Relaxed point defects in CsTe4Zr22Si16 (Cmmm)

Each is one defect in a periodic cell, named by the atoms that it adds and removes. Nearby atoms may have rearranged, and its site needn't be the most stable one. Unless it was free, the lattice is the bulk crystal's, which may come from another functional.

One interstitial He atom (Cs2HeSi32Te8Zr44), relaxed in r2SCAN with the lattice free:
87
Lattice="7.5019 0 0 -11.2528 -3.7753 32.0873 -22.5057 -15.1011 64.1746" pbc="T T T"
Cs 0 0 0.003
Si 0 -1.888 8.378
Si 3.751 -1.887 8.377
Zr -3.751 -1.888 11.122
Zr 0 -1.887 11.123
Si -1.875 -1.888 13.345
Si 1.875 -1.888 13.345
Zr -5.626 -1.888 16.047
Zr -1.875 -1.888 16.047
Zr -3.751 -3.775 18.031
Zr 0 -3.775 18.031
Si -5.627 -3.775 20.289
Si -1.875 -3.775 20.289
Zr -5.626 -3.775 23.053
Zr -1.876 -3.775 23.053
Si -7.502 -3.775 25.244
Si -3.751 -3.775 25.237
Zr -5.626 -5.663 25.956
Zr -1.876 -5.663 25.956
Zr -7.502 -3.775 27.907
Zr -3.751 -3.775 27.88
Te -9.377 -5.663 29.132
Te -5.626 -5.663 29.132
He -11.253 -7.551 32.089
Cs -7.502 -7.551 32.091
Te -9.378 -5.663 35.049
Te -5.626 -5.663 35.049
Zr -11.253 -7.551 36.281
Zr -7.502 -7.551 36.301
Zr -13.128 -5.663 38.225
Zr -9.378 -5.663 38.225
Si -11.253 -7.551 38.94
Si -7.502 -7.551 38.944
Si -11.253 -9.438 40.465
Si -7.502 -9.439 40.464
Zr -13.129 -7.551 41.128
Zr -9.377 -7.551 41.128
Zr -15.004 -9.438 43.21
Zr -11.253 -9.439 43.21
Si -13.128 -7.551 43.892
Si -9.378 -7.551 43.892
Si -13.128 -9.438 45.432
Si -9.377 -9.438 45.432
Zr -15.004 -7.551 46.15
Zr -11.253 -7.551 46.15
Zr -16.879 -9.438 48.134
Zr -13.128 -9.438 48.134
Zr -15.004 -11.326 50.119
Zr -11.253 -11.326 50.119
Si -16.879 -9.438 50.836
Si -13.128 -9.438 50.836
Si -16.879 -11.326 52.376
Si -13.129 -11.326 52.376
Zr -15.004 -9.438 53.059
Zr -11.253 -9.438 53.059
Zr -16.88 -11.326 55.141
Zr -13.128 -11.326 55.141
Si -18.755 -9.438 55.804
Si -15.004 -9.438 55.803
Si -18.755 -11.326 57.325
Si -15.004 -11.326 57.328
Zr -16.879 -13.213 58.043
Zr -13.129 -13.213 58.043
Zr -18.755 -11.326 59.968
Zr -15.004 -11.326 59.988
Te -20.63 -13.213 61.219
Te -16.879 -13.213 61.219
Te -20.63 -13.213 67.136
Te -16.879 -13.213 67.136
Zr -22.506 -15.101 68.388
Zr -18.755 -15.101 68.362
Zr -24.381 -13.214 70.312
Zr -20.63 -13.214 70.312
Si -22.506 -15.101 71.031
Si -18.755 -15.101 71.024
Zr -24.381 -15.101 73.215
Zr -20.63 -15.101 73.215
Si -24.382 -15.101 75.98
Si -20.63 -15.101 75.98
Zr -26.257 -15.101 78.237
Zr -22.506 -15.101 78.237
Si -28.132 -16.989 82.924
Si -24.381 -16.989 82.924
Zr -26.257 -16.989 85.146
Zr -22.506 -16.988 85.146
Si -30.008 -16.989 87.891
Si -26.257 -16.989 87.891
